Relaxed structures from a DFT study of an adlayer of TiCp on Si-terminated C49-TiSi2(021) (axes a < c < b)

They can include metastable forms and reference structures, such as a clean host or a free molecule. Learned potentials proposed many of the starting structures, and made any amorphous part.

A slab (C25H25Si84Ti47), relaxed in rev-vdW-DF2 with the first 70 atoms held:
181
Lattice="14.5656 0 0 -6.4782 13.0456 0 0 0 27.5" pbc="T T F"
Si 7.088 1.365 6
Si 4.082 3.228 6
Si 1.076 5.092 6
Si -1.93 6.956 6
Si 9.629 8.819 6
Si 6.623 10.683 6
Si 3.616 12.547 6
Si 0.186 0.299 6.371
Si 11.745 2.163 6.371
Si 8.739 4.027 6.371
Si 5.732 5.89 6.371
Si 2.726 7.754 6.371
Si -0.28 9.618 6.371
Si -3.286 11.481 6.371
Ti 4.557 0.638 7.026
Ti 1.551 2.502 7.026
Ti -1.455 4.365 7.026
Ti 10.104 6.229 7.026
Ti 7.098 8.092 7.026
Ti 4.091 9.956 7.026
Ti 1.085 11.82 7.026
Ti 9.312 1.595 7.299
Ti 6.306 3.459 7.299
Ti 3.3 5.322 7.299
Ti 0.293 7.186 7.299
Ti -2.713 9.05 7.299
Ti 8.846 10.913 7.299
Ti 5.84 12.777 7.299
Si 2.124 0.07 7.954
Si -0.882 1.933 7.954
Si 10.677 3.797 7.954
Si 7.671 5.661 7.954
Si 4.665 7.524 7.954
Si 1.658 9.388 7.954
Si -1.348 11.252 7.954
Si 6.78 0.868 8.325
Si 3.774 2.732 8.325
Si 0.768 4.595 8.325
Si -2.238 6.459 8.325
Si 9.321 8.323 8.325
Si 6.315 10.186 8.325
Si 3.309 12.05 8.325
Si 10.971 0.914 9.162
Si 7.964 2.778 9.162
Si 4.958 4.641 9.162
Si 1.952 6.505 9.162
Si -1.054 8.369 9.162
Si -4.061 10.232 9.162
Si 7.499 12.096 9.162
Si 1.062 1.712 9.533
Si 12.621 3.576 9.533
Si 9.615 5.44 9.533
Si 6.608 7.303 9.533
Si 3.602 9.167 9.533
Si 0.596 11.031 9.533
Si -2.41 12.894 9.533
Ti 8.439 0.187 10.188
Ti 5.433 2.051 10.188
Ti 2.427 3.915 10.188
Ti -0.579 5.778 10.188
Ti -3.586 7.642 10.188
Ti 7.974 9.506 10.188
Ti 4.967 11.369 10.188
Ti 13.194 1.145 10.46
Ti 10.188 3.008 10.46
Ti 7.182 4.872 10.46
Ti 4.176 6.736 10.46
Ti 1.169 8.599 10.46
Ti -1.837 10.463 10.46
Ti -4.843 12.326 10.46
Si 3.008 1.476 11.119
Si -0.013 3.354 11.123
Si 11.556 5.209 11.13
Si 8.564 7.067 11.111
Si 5.522 8.939 11.108
Si 2.53 10.797 11.12
Si -0.48 12.666 11.121
Si 10.637 0.39 11.525
Si 7.638 2.253 11.525
Si 4.635 4.111 11.521
Si 1.631 5.996 11.518
Si -1.383 7.834 11.524
Si -4.369 9.71 11.508
Si 7.157 11.557 11.513
Si 0.243 0.398 12.312
Si 11.831 2.281 12.312
Si 8.796 4.156 12.332
Si 5.8 6.017 12.324
Si -0.216 9.712 12.329
Si -3.195 11.611 12.315
Si 2.8 7.879 12.386
Si 7.475 8.727 12.69
Si 4.483 10.602 12.739
Si 1.472 12.465 12.745
Si 4.959 1.279 12.771
Si 1.96 3.127 12.75
Si -1.077 5.002 12.781
Si 10.524 6.849 12.759
Ti 8.899 10.962 13.334
Ti 9.35 1.668 13.404
Ti 6.341 3.492 13.402
Ti 3.318 5.366 13.354
Ti 0.314 7.207 13.404
Ti -2.697 9.094 13.409
Ti 5.857 12.833 13.384
Ti 2.433 0.676 13.531
Ti -0.468 2.479 13.534
Ti 11.025 4.371 13.518
Ti 8.004 6.29 13.522
Ti 5.084 8.118 13.521
Ti 1.983 10.013 13.538
Ti -0.933 11.796 13.542
Si 9.348 8.561 14.224
Si 0.924 4.731 14.282
Si 6.553 10.309 14.295
Si 3.318 12.26 14.319
Si 6.956 0.989 14.356
Si 3.82 2.933 14.364
Si -2.082 6.667 14.524
Si 0.111 0.136 14.64
Si 11.716 2.147 14.66
Si 8.722 4.01 14.696
Si 5.664 5.742 14.68
Si -0.355 9.476 14.671
Si -3.303 11.471 14.659
Si 2.687 7.805 14.822
Ti 4.663 0.765 15.428
Ti 4.335 10.206 15.408
Ti -1.296 4.329 15.49
Ti 10.085 6.536 15.461
Ti 4.493 7.166 16.392
H 2.68 4.75 16.578
H 7.546 7.871 16.666
H 1.167 2.9 16.811
H 13.441 1.536 16.947
H 5.079 12.787 16.949
H 5.274 4.245 17.045
C 8.474 7.435 17.032
H 9.871 9.192 17.032
C 0.204 3.313 17.106
H 6.832 10.742 17.095
C -1.009 2.594 17.166
C 9.708 8.128 17.193
C 5.75 10.67 17.183
C 4.836 11.747 17.155
C 3.319 5.308 17.258
H 7.947 5.284 17.314
H -2.076 11.337 17.297
H 0.286 12.605 17.338
C 5.789 0.033 17.409
H 2.44 0.161 17.448
C 3.51 0.351 17.449
C 8.688 6.077 17.361
C 3.533 11.236 17.427
H 2.615 11.818 17.439
C -1.937 12.413 17.367
C 5.542 1.428 17.522
C -0.068 4.656 17.483
C 4.701 5.061 17.476
H 0.648 5.467 17.529
C 5.01 9.467 17.472
C 4.133 1.624 17.555
H 6.305 2.202 17.57
C 12.524 3.487 17.574
C 10.685 7.193 17.624
H 3.622 2.575 17.669
H 11.484 3.211 17.726
C 10.052 5.918 17.726
C 3.631 9.854 17.662
C -1.448 4.765 17.781
H -2.846 7.436 17.847
H 5.505 8.573 17.872
H 2.799 9.201 17.91
C 2.94 6.436 18.035
H 10.502 4.991 18.059
H -1.941 5.661 18.134
H 1.95 6.883 18.092
C 5.178 6.044 18.384
C 4.081 6.872 18.746
H 6.195 6.131 18.762
H 4.117 7.71 19.437

A slab (C25H25Si84Ti47), relaxed in rev-vdW-DF2 with the first 70 atoms held:
181
Lattice="14.5656 0 0 -6.4782 13.0456 0 0 0 27.5" pbc="T T F"
Si 7.088 1.365 6
Si 4.082 3.228 6
Si 1.076 5.092 6
Si -1.93 6.956 6
Si 9.629 8.819 6
Si 6.623 10.683 6
Si 3.616 12.547 6
Si 0.186 0.299 6.371
Si 11.745 2.163 6.371
Si 8.739 4.027 6.371
Si 5.732 5.89 6.371
Si 2.726 7.754 6.371
Si -0.28 9.618 6.371
Si -3.286 11.481 6.371
Ti 4.557 0.638 7.026
Ti 1.551 2.502 7.026
Ti -1.455 4.365 7.026
Ti 10.104 6.229 7.026
Ti 7.098 8.092 7.026
Ti 4.091 9.956 7.026
Ti 1.085 11.82 7.026
Ti 9.312 1.595 7.299
Ti 6.306 3.459 7.299
Ti 3.3 5.322 7.299
Ti 0.293 7.186 7.299
Ti -2.713 9.05 7.299
Ti 8.846 10.913 7.299
Ti 5.84 12.777 7.299
Si 2.124 0.07 7.954
Si -0.882 1.933 7.954
Si 10.677 3.797 7.954
Si 7.671 5.661 7.954
Si 4.665 7.524 7.954
Si 1.658 9.388 7.954
Si -1.348 11.252 7.954
Si 6.78 0.868 8.325
Si 3.774 2.732 8.325
Si 0.768 4.595 8.325
Si -2.238 6.459 8.325
Si 9.321 8.323 8.325
Si 6.315 10.186 8.325
Si 3.309 12.05 8.325
Si 10.971 0.914 9.162
Si 7.964 2.778 9.162
Si 4.958 4.641 9.162
Si 1.952 6.505 9.162
Si -1.054 8.369 9.162
Si -4.061 10.232 9.162
Si 7.499 12.096 9.162
Si 1.062 1.712 9.533
Si 12.621 3.576 9.533
Si 9.615 5.44 9.533
Si 6.608 7.303 9.533
Si 3.602 9.167 9.533
Si 0.596 11.031 9.533
Si -2.41 12.894 9.533
Ti 8.439 0.187 10.188
Ti 5.433 2.051 10.188
Ti 2.427 3.915 10.188
Ti -0.579 5.778 10.188
Ti -3.586 7.642 10.188
Ti 7.974 9.506 10.188
Ti 4.967 11.369 10.188
Ti 13.194 1.145 10.46
Ti 10.188 3.008 10.46
Ti 7.182 4.872 10.46
Ti 4.176 6.736 10.46
Ti 1.169 8.599 10.46
Ti -1.837 10.463 10.46
Ti -4.843 12.326 10.46
Si 2.997 1.477 11.12
Si 0.003 3.332 11.107
Si 11.539 5.223 11.111
Si 8.544 7.077 11.132
Si 5.55 8.934 11.125
Si 2.525 10.805 11.118
Si -0.468 12.658 11.119
Si 10.64 0.389 11.52
Si 7.639 2.253 11.526
Si 4.638 4.111 11.525
Si 1.622 5.959 11.513
Si -1.385 7.861 11.508
Si -4.393 9.7 11.524
Si 7.186 11.582 11.518
Si 11.831 2.283 12.319
Si 8.829 4.134 12.335
Si 5.801 6.022 12.313
Si 2.79 7.849 12.311
Si -0.205 9.758 12.314
Si -3.231 11.581 12.33
Si 0.263 0.421 12.388
Si 4.962 1.271 12.741
Si 1.954 3.14 12.737
Si -1.054 4.989 12.694
Si 10.472 6.88 12.76
Si 7.501 8.715 12.784
Si 4.469 10.598 12.751
Si 1.477 12.466 12.767
Ti 0.312 7.256 13.333
Ti 9.328 1.64 13.403
Ti 6.353 3.528 13.404
Ti 3.344 5.362 13.383
Ti -2.681 9.083 13.413
Ti 8.856 10.943 13.404
Ti 5.871 12.812 13.352
Ti 2.539 0.638 13.539
Ti -0.536 2.576 13.519
Ti 11.094 4.376 13.521
Ti 8.031 6.228 13.521
Ti 4.967 8.137 13.538
Ti 2.063 9.932 13.531
Ti -1.046 11.867 13.542
Si -2.041 6.594 14.223
Si 3.961 2.834 14.314
Si 0.778 4.864 14.296
Si 6.365 10.39 14.29
Si 6.809 1.084 14.352
Si 3.457 12.176 14.352
Si 9.443 8.557 14.529
Si 2.609 7.604 14.636
Si 11.646 2.03 14.669
Si 8.732 4.006 14.701
Si 5.73 5.862 14.663
Si -0.281 9.602 14.659
Si -3.381 11.352 14.672
Si 0.247 0.294 14.827
Ti 1.674 2.829 15.404
Ti 1.145 11.979 15.425
Ti 10.382 6.332 15.465
Ti 7.014 8.238 15.493
Ti 13.44 1.648 16.39
H 5.229 12.233 16.493
H -1.468 5.336 16.702
H 4.219 8.812 16.75
H 3.669 4.631 16.933
H 10.958 3.727 16.96
C -2.461 5.64 17.028
C 2.851 3.947 17.148
H 1.068 5.288 17.123
C 5.234 8.604 17.079
C 1.481 4.286 17.197
C 10.982 4.79 17.172
H 6.139 10.634 17.181
C 5.617 12.943 17.22
H 5.528 0.209 17.3
H 10.461 1.42 17.259
H -2.232 7.847 17.332
C 6.259 9.567 17.276
H -0.903 10.576 17.311
H 3.908 1.988 17.399
C 2.978 2.55 17.403
H 5.239 6.388 17.38
C -2.861 6.96 17.373
C 5.775 7.335 17.394
C -0.032 11.223 17.373
C -0.06 12.637 17.388
C 7.757 0.058 17.498
H 8.062 1.103 17.528
C 0.737 3.084 17.481
H 1.682 9.776 17.485
C 1.328 10.804 17.466
C 11.447 1.105 17.59
C 1.7 2.019 17.644
C 9.884 5.578 17.62
C 2.137 11.97 17.554
C 10.34 6.924 17.746
C 7.437 8.893 17.699
H 3.215 11.989 17.675
H 8.897 5.185 17.845
C 7.129 7.507 17.769
H 7.59 12.065 17.838
H 1.489 0.979 17.873
H -0.278 3.127 17.897
H 8.385 9.367 17.941
C 6.865 12.872 17.899
H 7.789 6.714 18.087
H 9.763 7.778 18.079
C 12.298 1.79 18.494
C 13.456 0.989 18.697
H 12.089 2.748 18.969
H -0.278 1.237 19.35

A slab (C25H25Si84Ti47), relaxed in rev-vdW-DF2 with the first 70 atoms held:
181
Lattice="14.5656 0 0 -6.4782 13.0456 0 0 0 27.5" pbc="T T F"
Si 7.088 1.365 6
Si 4.082 3.228 6
Si 1.076 5.092 6
Si -1.93 6.956 6
Si 9.629 8.819 6
Si 6.623 10.683 6
Si 3.616 12.547 6
Si 0.186 0.299 6.371
Si 11.745 2.163 6.371
Si 8.739 4.027 6.371
Si 5.732 5.89 6.371
Si 2.726 7.754 6.371
Si -0.28 9.618 6.371
Si -3.286 11.481 6.371
Ti 4.557 0.638 7.026
Ti 1.551 2.502 7.026
Ti -1.455 4.365 7.026
Ti 10.104 6.229 7.026
Ti 7.098 8.092 7.026
Ti 4.091 9.956 7.026
Ti 1.085 11.82 7.026
Ti 9.312 1.595 7.299
Ti 6.306 3.459 7.299
Ti 3.3 5.322 7.299
Ti 0.293 7.186 7.299
Ti -2.713 9.05 7.299
Ti 8.846 10.913 7.299
Ti 5.84 12.777 7.299
Si 2.124 0.07 7.954
Si -0.882 1.933 7.954
Si 10.677 3.797 7.954
Si 7.671 5.661 7.954
Si 4.665 7.524 7.954
Si 1.658 9.388 7.954
Si -1.348 11.252 7.954
Si 6.78 0.868 8.325
Si 3.774 2.732 8.325
Si 0.768 4.595 8.325
Si -2.238 6.459 8.325
Si 9.321 8.323 8.325
Si 6.315 10.186 8.325
Si 3.309 12.05 8.325
Si 10.971 0.914 9.162
Si 7.964 2.778 9.162
Si 4.958 4.641 9.162
Si 1.952 6.505 9.162
Si -1.054 8.369 9.162
Si -4.061 10.232 9.162
Si 7.499 12.096 9.162
Si 1.062 1.712 9.533
Si 12.621 3.576 9.533
Si 9.615 5.44 9.533
Si 6.608 7.303 9.533
Si 3.602 9.167 9.533
Si 0.596 11.031 9.533
Si -2.41 12.894 9.533
Ti 8.439 0.187 10.188
Ti 5.433 2.051 10.188
Ti 2.427 3.915 10.188
Ti -0.579 5.778 10.188
Ti -3.586 7.642 10.188
Ti 7.974 9.506 10.188
Ti 4.967 11.369 10.188
Ti 13.194 1.145 10.46
Ti 10.188 3.008 10.46
Ti 7.182 4.872 10.46
Ti 4.176 6.736 10.46
Ti 1.169 8.599 10.46
Ti -1.837 10.463 10.46
Ti -4.843 12.326 10.46
Si 2.992 1.483 11.113
Si -0.006 3.334 11.116
Si 11.54 5.217 11.118
Si 8.545 7.078 11.131
Si 5.55 8.934 11.12
Si 2.527 10.805 11.117
Si -0.461 12.658 11.113
Si 10.638 0.379 11.521
Si 7.644 2.249 11.524
Si 4.632 4.109 11.527
Si 1.615 5.963 11.513
Si -1.384 7.858 11.511
Si -4.388 9.711 11.528
Si 7.191 11.584 11.521
Si 11.812 2.265 12.321
Si 8.831 4.139 12.326
Si 5.793 6.021 12.312
Si 2.783 7.854 12.306
Si -0.209 9.753 12.331
Si -3.216 11.615 12.317
Si 0.271 0.412 12.409
Si 4.97 1.274 12.713
Si 1.945 3.145 12.737
Si -1.064 4.988 12.722
Si 4.478 10.595 12.74
Si 10.475 6.87 12.775
Si 7.493 8.721 12.789
Si 1.495 12.463 12.752
Ti 9.339 1.645 13.405
Ti 6.365 3.534 13.383
Ti 3.33 5.37 13.379
Ti 0.303 7.246 13.351
Ti -2.681 9.074 13.409
Ti 8.855 10.944 13.411
Ti 5.879 12.813 13.368
Ti 2.561 0.672 13.519
Ti -0.554 2.551 13.54
Ti 11.094 4.349 13.541
Ti 8.016 6.228 13.515
Ti 4.963 8.137 13.533
Ti 2.063 9.947 13.527
Ti -1.009 11.876 13.526
Si 6.794 1.102 14.345
Si 4.013 2.842 14.303
Si 0.778 4.819 14.302
Si -2.072 6.595 14.26
Si 6.363 10.391 14.308
Si 3.511 12.18 14.351
Si 9.396 8.517 14.502
Si 2.604 7.632 14.625
Si 11.684 2.02 14.655
Si 8.723 4.011 14.685
Si 5.713 5.841 14.663
Si -0.287 9.602 14.686
Si -3.337 11.32 14.666
Si 0.2 0.353 14.867
Ti 1.795 2.794 15.411
Ti 1.23 12.05 15.402
Ti 10.318 6.302 15.483
Ti 6.908 8.197 15.518
Ti -4.357 12.819 16.385
H 4.328 9.618 16.627
H -2.07 4.491 16.742
H 8.882 10.139 16.731
H 2.337 5.462 16.891
H 4.327 6.95 16.901
H 4.267 3.579 17.022
C 5.151 9.015 17.002
C 3.199 3.415 17.144
C 2.192 4.407 17.112
C 11.722 5.175 17.084
H -1.799 7.162 17.134
C 5.157 7.611 17.133
H -3.039 10.108 17.165
H 9.976 3.814 17.345
C -2.713 6.584 17.259
C 8.139 0.186 17.416
H 5.925 0.505 17.408
H 8.526 1.202 17.371
C 0.946 3.79 17.432
C 10.388 4.82 17.385
C 6.419 9.496 17.429
C -5.149 10.83 17.375
C 1.546 10.934 17.448
C 2.437 12.042 17.434
H 3.523 11.993 17.447
C 0.288 12.863 17.436
C 2.575 2.164 17.486
H -0.017 4.291 17.47
H 1.826 9.883 17.467
H 6.706 10.541 17.459
H -0.696 10.854 17.469
C 0.215 11.448 17.455
C 6.428 7.21 17.626
C -3.74 10.836 17.569
C 1.175 2.429 17.696
C 9.682 6 17.736
C 10.589 7.095 17.664
H 3.153 1.307 17.84
H 6.708 6.183 17.841
C 7.213 8.383 17.822
H 10.372 8.132 17.904
H 0.409 1.711 17.977
H 8.645 6.043 18.042
C -5.708 11.907 18.112
H 8.215 8.429 18.235
H 7.805 12.171 18.18
C -3.426 11.93 18.416
H -2.432 12.206 18.764
C -4.645 12.573 18.767
H 1.738 0.389 19.423

A slab (C30H30Si84Ti48), relaxed in rev-vdW-DF2 with the first 70 atoms held:
192
Lattice="14.5656 0 0 -6.4782 13.0456 0 0 0 27.5" pbc="T T F"
Si 7.088 1.365 6
Si 4.082 3.228 6
Si 1.076 5.092 6
Si -1.93 6.956 6
Si 9.629 8.819 6
Si 6.623 10.683 6
Si 3.616 12.547 6
Si 0.186 0.299 6.371
Si 11.745 2.163 6.371
Si 8.739 4.027 6.371
Si 5.732 5.89 6.371
Si 2.726 7.754 6.371
Si -0.28 9.618 6.371
Si -3.286 11.481 6.371
Ti 4.557 0.638 7.026
Ti 1.551 2.502 7.026
Ti -1.455 4.365 7.026
Ti 10.104 6.229 7.026
Ti 7.098 8.092 7.026
Ti 4.091 9.956 7.026
Ti 1.085 11.82 7.026
Ti 9.312 1.595 7.299
Ti 6.306 3.459 7.299
Ti 3.3 5.322 7.299
Ti 0.293 7.186 7.299
Ti -2.713 9.05 7.299
Ti 8.846 10.913 7.299
Ti 5.84 12.777 7.299
Si 2.124 0.07 7.954
Si -0.882 1.933 7.954
Si 10.677 3.797 7.954
Si 7.671 5.661 7.954
Si 4.665 7.524 7.954
Si 1.658 9.388 7.954
Si -1.348 11.252 7.954
Si 6.78 0.868 8.325
Si 3.774 2.732 8.325
Si 0.768 4.595 8.325
Si -2.238 6.459 8.325
Si 9.321 8.323 8.325
Si 6.315 10.186 8.325
Si 3.309 12.05 8.325
Si 10.971 0.914 9.162
Si 7.964 2.778 9.162
Si 4.958 4.641 9.162
Si 1.952 6.505 9.162
Si -1.054 8.369 9.162
Si -4.061 10.232 9.162
Si 7.499 12.096 9.162
Si 1.062 1.712 9.533
Si 12.621 3.576 9.533
Si 9.615 5.44 9.533
Si 6.608 7.303 9.533
Si 3.602 9.167 9.533
Si 0.596 11.031 9.533
Si -2.41 12.894 9.533
Ti 8.439 0.187 10.188
Ti 5.433 2.051 10.188
Ti 2.427 3.915 10.188
Ti -0.579 5.778 10.188
Ti -3.586 7.642 10.188
Ti 7.974 9.506 10.188
Ti 4.967 11.369 10.188
Ti 13.194 1.145 10.46
Ti 10.188 3.008 10.46
Ti 7.182 4.872 10.46
Ti 4.176 6.736 10.46
Ti 1.169 8.599 10.46
Ti -1.837 10.463 10.46
Ti -4.843 12.326 10.46
Si 3.008 1.473 11.115
Si -0.01 3.35 11.119
Si 11.55 5.201 11.132
Si 8.561 7.069 11.099
Si 5.521 8.937 11.101
Si 2.528 10.795 11.124
Si -0.477 12.667 11.125
Si 10.641 0.401 11.525
Si 7.647 2.261 11.527
Si 4.635 4.11 11.518
Si 1.637 5.991 11.514
Si -1.382 7.837 11.518
Si -4.373 9.718 11.503
Si 7.159 11.561 11.511
Si 0.237 0.403 12.315
Si 5.801 6.016 12.315
Si -0.211 9.714 12.328
Si -3.195 11.619 12.306
Si 11.813 2.28 12.376
Si 8.811 4.154 12.367
Si 2.802 7.868 12.395
Si 1.964 3.117 12.748
Si -1.087 5.007 12.749
Si 10.528 6.857 12.743
Si 7.471 8.73 12.682
Si 4.487 10.587 12.74
Si 4.952 1.282 12.783
Si 1.478 12.464 12.771
Ti 8.898 10.971 13.337
Ti 9.343 1.661 13.393
Ti 6.331 3.49 13.388
Ti 3.325 5.359 13.359
Ti 0.322 7.209 13.383
Ti -2.698 9.111 13.388
Ti 5.855 12.811 13.372
Ti 2.425 0.676 13.533
Ti -0.481 2.493 13.519
Ti 11.041 4.405 13.535
Ti 8.014 6.305 13.492
Ti 5.09 8.103 13.521
Ti 1.989 9.994 13.549
Ti -0.938 11.793 13.548
Si 0.907 4.728 14.215
Si 9.352 8.546 14.173
Si 6.918 0.99 14.349
Si 6.546 10.31 14.273
Si 3.359 12.217 14.302
Si 3.821 2.918 14.366
Si -2.066 6.738 14.473
Si 0.096 0.159 14.649
Si -3.309 11.474 14.645
Si 5.678 5.732 14.663
Si -0.357 9.463 14.669
Si 11.766 2.129 14.8
Si 8.691 4.123 14.787
Si 2.706 7.771 14.842
Ti 4.354 10.125 15.426
Ti 4.605 0.722 15.46
Ti -1.324 4.442 15.451
Ti 10.128 6.558 15.466
Ti 4.523 7.095 16.421
H 9.575 0.487 16.522
Ti 10.379 3.386 16.506
H 7.671 8.155 16.56
H 7.547 2.2 16.672
H 1.212 3.046 16.663
H 2.884 4.561 16.678
H -4.501 9.389 16.814
H 0.971 5.748 16.913
C 0.337 3.592 17.009
H 5.512 4.229 16.998
C 8.581 7.708 16.956
H 6.916 10.625 17.039
H 5.154 12.636 16.97
C 0.212 5.011 17.146
C 9.851 8.35 17.056
C 9.515 1.316 17.222
C 5.839 10.534 17.159
H -1.85 11.215 17.205
C 4.914 11.6 17.19
H 13.453 1.946 17.326
C 8.44 2.238 17.287
C -0.892 3.009 17.347
C 3.509 5.155 17.337
C -1.913 12.292 17.334
H -4.127 12.701 17.287
C 3.368 0.029 17.377
H 7.947 5.628 17.368
C 8.727 6.38 17.39
C 5.124 9.319 17.449
C 5.665 0.121 17.514
C 4.913 4.997 17.48
C 10.783 7.41 17.549
C 3.626 11.069 17.498
H 0.236 12.883 17.526
C 3.74 1.381 17.586
C -1.097 5.303 17.574
H 2.697 11.628 17.567
C 5.155 1.437 17.673
H 3.066 2.227 17.688
C -1.814 4.062 17.669
C 3.75 9.683 17.7
C 10.094 6.169 17.761
H -1.475 6.288 17.811
H -2.749 7.64 17.781
H 5.65 8.425 17.813
H 5.742 2.329 17.865
H 2.935 9.019 17.974
C 10.482 1.691 18.192
H 11.84 3.919 18.247
C 3.099 6.246 18.153
C 8.735 3.181 18.302
H 10.47 5.33 18.337
H 2.086 6.609 18.296
H 11.413 1.177 18.415
C 5.371 5.997 18.38
H 8.099 4 18.627
H 6.394 6.154 18.714
C 4.246 6.75 18.805
C 9.987 2.837 18.866
H 4.266 7.584 19.501
H 10.469 3.346 19.7

A slab (C30H30Si84Ti48), relaxed in rev-vdW-DF2 with the first 70 atoms held:
192
Lattice="14.5656 0 0 -6.4782 13.0456 0 0 0 27.5" pbc="T T F"
Si 7.088 1.365 6
Si 4.082 3.228 6
Si 1.076 5.092 6
Si -1.93 6.956 6
Si 9.629 8.819 6
Si 6.623 10.683 6
Si 3.616 12.547 6
Si 0.186 0.299 6.371
Si 11.745 2.163 6.371
Si 8.739 4.027 6.371
Si 5.732 5.89 6.371
Si 2.726 7.754 6.371
Si -0.28 9.618 6.371
Si -3.286 11.481 6.371
Ti 4.557 0.638 7.026
Ti 1.551 2.502 7.026
Ti -1.455 4.365 7.026
Ti 10.104 6.229 7.026
Ti 7.098 8.092 7.026
Ti 4.091 9.956 7.026
Ti 1.085 11.82 7.026
Ti 9.312 1.595 7.299
Ti 6.306 3.459 7.299
Ti 3.3 5.322 7.299
Ti 0.293 7.186 7.299
Ti -2.713 9.05 7.299
Ti 8.846 10.913 7.299
Ti 5.84 12.777 7.299
Si 2.124 0.07 7.954
Si -0.882 1.933 7.954
Si 10.677 3.797 7.954
Si 7.671 5.661 7.954
Si 4.665 7.524 7.954
Si 1.658 9.388 7.954
Si -1.348 11.252 7.954
Si 6.78 0.868 8.325
Si 3.774 2.732 8.325
Si 0.768 4.595 8.325
Si -2.238 6.459 8.325
Si 9.321 8.323 8.325
Si 6.315 10.186 8.325
Si 3.309 12.05 8.325
Si 10.971 0.914 9.162
Si 7.964 2.778 9.162
Si 4.958 4.641 9.162
Si 1.952 6.505 9.162
Si -1.054 8.369 9.162
Si -4.061 10.232 9.162
Si 7.499 12.096 9.162
Si 1.062 1.712 9.533
Si 12.621 3.576 9.533
Si 9.615 5.44 9.533
Si 6.608 7.303 9.533
Si 3.602 9.167 9.533
Si 0.596 11.031 9.533
Si -2.41 12.894 9.533
Ti 8.439 0.187 10.188
Ti 5.433 2.051 10.188
Ti 2.427 3.915 10.188
Ti -0.579 5.778 10.188
Ti -3.586 7.642 10.188
Ti 7.974 9.506 10.188
Ti 4.967 11.369 10.188
Ti 13.194 1.145 10.46
Ti 10.188 3.008 10.46
Ti 7.182 4.872 10.46
Ti 4.176 6.736 10.46
Ti 1.169 8.599 10.46
Ti -1.837 10.463 10.46
Ti -4.843 12.326 10.46
Si 3.002 1.473 11.107
Si -0.022 3.35 11.108
Si 11.547 5.205 11.14
Si 8.554 7.069 11.117
Si 5.533 8.939 11.111
Si 2.542 10.801 11.116
Si -0.475 12.66 11.111
Si 10.651 0.403 11.526
Si 7.65 2.254 11.529
Si 4.625 4.103 11.51
Si 1.627 5.994 11.504
Si -1.382 7.85 11.521
Si -4.372 9.723 11.514
Si 7.165 11.562 11.516
Si 0.247 0.404 12.314
Si 5.797 5.985 12.311
Si 2.803 7.889 12.33
Si -0.201 9.76 12.291
Si 11.819 2.286 12.378
Si 8.813 4.143 12.372
Si -3.205 11.595 12.403
Si 4.952 1.266 12.733
Si 1.924 3.129 12.714
Si 7.486 8.723 12.737
Si -1.08 5.01 12.766
Si 10.508 6.854 12.773
Si 4.504 10.59 12.754
Si 1.498 12.472 12.758
Ti 3.309 5.391 13.35
Ti 9.364 1.663 13.389
Ti 6.323 3.489 13.376
Ti 0.337 7.208 13.382
Ti -2.704 9.097 13.397
Ti 8.88 10.955 13.361
Ti 5.866 12.811 13.387
Ti 2.436 0.689 13.525
Ti -0.471 2.498 13.52
Ti 11.039 4.4 13.549
Ti 7.99 6.266 13.527
Ti 5.082 8.07 13.526
Ti 1.998 10.005 13.522
Ti -0.919 11.851 13.508
Si 3.812 2.956 14.209
Si 0.917 4.713 14.242
Si 9.388 8.516 14.25
Si 6.936 0.981 14.339
Si 6.515 10.321 14.319
Si 3.353 12.225 14.333
Si -2.135 6.717 14.461
Si 0.113 0.169 14.649
Si 5.626 5.751 14.634
Si -0.34 9.417 14.617
Si 2.729 7.745 14.685
Si 11.823 2.153 14.802
Si 8.686 4.011 14.79
Si -3.269 11.537 14.857
Ti 4.624 0.947 15.441
Ti 4.271 10.09 15.426
Ti -1.295 4.513 15.488
Ti 9.992 6.376 15.545
Ti -1.267 10.964 16.284
H 7.373 7.87 16.406
Ti 10.381 3.273 16.538
H 10.322 0.228 16.578
H 7.935 1.422 16.605
H 1.304 3.38 16.848
H 3.763 3.648 16.786
C 8.216 7.379 16.885
H -2.346 8.274 16.866
C 4.057 2.627 17.019
H 0.939 6.032 17.048
H 2.11 1.49 17.102
C 0.377 3.866 17.132
H 7.472 5.3 17.079
H 0.322 8.406 17.06
H 9.71 9.037 17.113
C 10.034 1.034 17.244
C 3.187 1.518 17.238
H 6.27 2.821 17.189
C 0.18 5.274 17.232
C 8.273 6.02 17.228
C 9.463 7.985 17.238
C 8.767 1.669 17.259
C 5.385 2.203 17.294
H 4.889 7.715 17.289
H 6.715 9.719 17.32
H -0.989 2.147 17.428
C -0.832 3.221 17.437
C 4.679 8.779 17.366
C 5.636 9.827 17.375
C -1.797 9.002 17.455
C -0.381 9.109 17.501
C 3.387 9.373 17.498
C 4.945 11.059 17.496
H 5.413 12.039 17.509
C -1.162 5.506 17.591
H 2.446 8.835 17.553
C 3.555 10.78 17.576
C 3.974 0.431 17.681
C 5.34 0.844 17.711
C -1.821 4.232 17.704
H 2.765 11.522 17.662
C 9.571 5.75 17.767
H -1.593 6.476 17.79
C 10.29 6.985 17.798
H 6.198 0.265 18.045
H -2.913 12.52 17.978
C 10.84 1.629 18.244
H 11.812 4.075 18.247
C -2.352 10.076 18.197
C 8.788 2.668 18.263
H 9.846 4.871 18.341
H -3.317 7.138 18.276
C -0.058 10.27 18.251
H -3.41 10.26 18.37
H 11.859 1.353 18.499
H 7.969 3.33 18.534
H 0.941 10.631 18.479
C -1.272 10.854 18.694
C 10.067 2.636 18.878
H -1.355 11.731 19.329
H 10.39 3.254 19.715
